Relaxed structures: CsKMgTe2

In CsKMgTe2, every Te atom was replaced by S or Se. Each began in the structure of CsKMgTe2, and the atoms and the lattice relaxed within its symmetry.

CsKMgTe2 (P-4m2), relaxed in r2SCAN (GPAW):
{"group": "P-4m2", "cell": {"a": 5.186, "c": 7.786}, "sites": [["Cs", "1d", 0, 0, 0.5], ["K", "1c", 0.5, 0.5, 0.5], ["Mg", "1a", 0, 0, 0], ["Te", "2g", 0, 0.5, 0.8168]]}

CsKMgTe2 (P-4m2), relaxed in LDA (CP2K):
{"group": "P-4m2", "cell": {"a": 5.1, "c": 7.658}, "sites": [["Cs", "1d", 0, 0, 0.5], ["K", "1c", 0.5, 0.5, 0.5], ["Mg", "1a", 0, 0, 0], ["Te", "2g", 0, 0.5, 0.8103]]}

CsKMgS2 (P-4m2), unstable to distortion according to a learned potential, relaxed in r2SCAN (GPAW):
{"group": "P-4m2", "cell": {"a": 4.678, "c": 6.973}, "sites": [["Cs", "1d", 0, 0, 0.5], ["K", "1c", 0.5, 0.5, 0.5], ["Mg", "1a", 0, 0, 0], ["S", "2g", 0, 0.5, 0.8208]]}

CsKMgS2 (P-4m2), unstable to distortion according to a learned potential, relaxed in LDA (CP2K):
{"group": "P-4m2", "cell": {"a": 4.605, "c": 6.899}, "sites": [["Cs", "1d", 0, 0, 0.5], ["K", "1c", 0.5, 0.5, 0.5], ["Mg", "1a", 0, 0, 0], ["S", "2g", 0, 0.5, 0.8131]]}

CsKMgSe2 (P-4m2), relaxed in LDA (CP2K):
{"group": "P-4m2", "cell": {"a": 4.777, "c": 7.175}, "sites": [["Cs", "1d", 0, 0, 0.5], ["K", "1c", 0.5, 0.5, 0.5], ["Mg", "1a", 0, 0, 0], ["Se", "2g", 0, 0.5, 0.8116]]}

CsKMgSe2 (P-4m2), held on the lattice of CsKMgTe2, relaxed in PBEsol (VASP):
{"group": "P-4m2", "cell": {"a": 5.169, "c": 7.631}, "sites": [["Cs", "1d", 0, 0, 0.5], ["K", "1c", 0.5, 0.5, 0.5], ["Mg", "1a", 0, 0, 0], ["Se", "2g", 0, 0.5, 0.8079]]}

CsKMgSe2 (P-4m2), held on the lattice of CsKMgTe2, relaxed in r2SCAN (GPAW):
{"group": "P-4m2", "cell": {"a": 5.186, "c": 7.786}, "sites": [["Cs", "1d", 0, 0, 0.5], ["K", "1c", 0.5, 0.5, 0.5], ["Mg", "1a", 0, 0, 0], ["Se", "2g", 0, 0.5, 0.8099]]}

CsKMgSe2 (P-4m2), held on the lattice of CsKMgTe2, relaxed in LDA (CP2K):
{"group": "P-4m2", "cell": {"a": 5.1, "c": 7.658}, "sites": [["Cs", "1d", 0, 0, 0.5], ["K", "1c", 0.5, 0.5, 0.5], ["Mg", "1a", 0, 0, 0], ["Se", "2g", 0, 0.5, 0.8004]]}
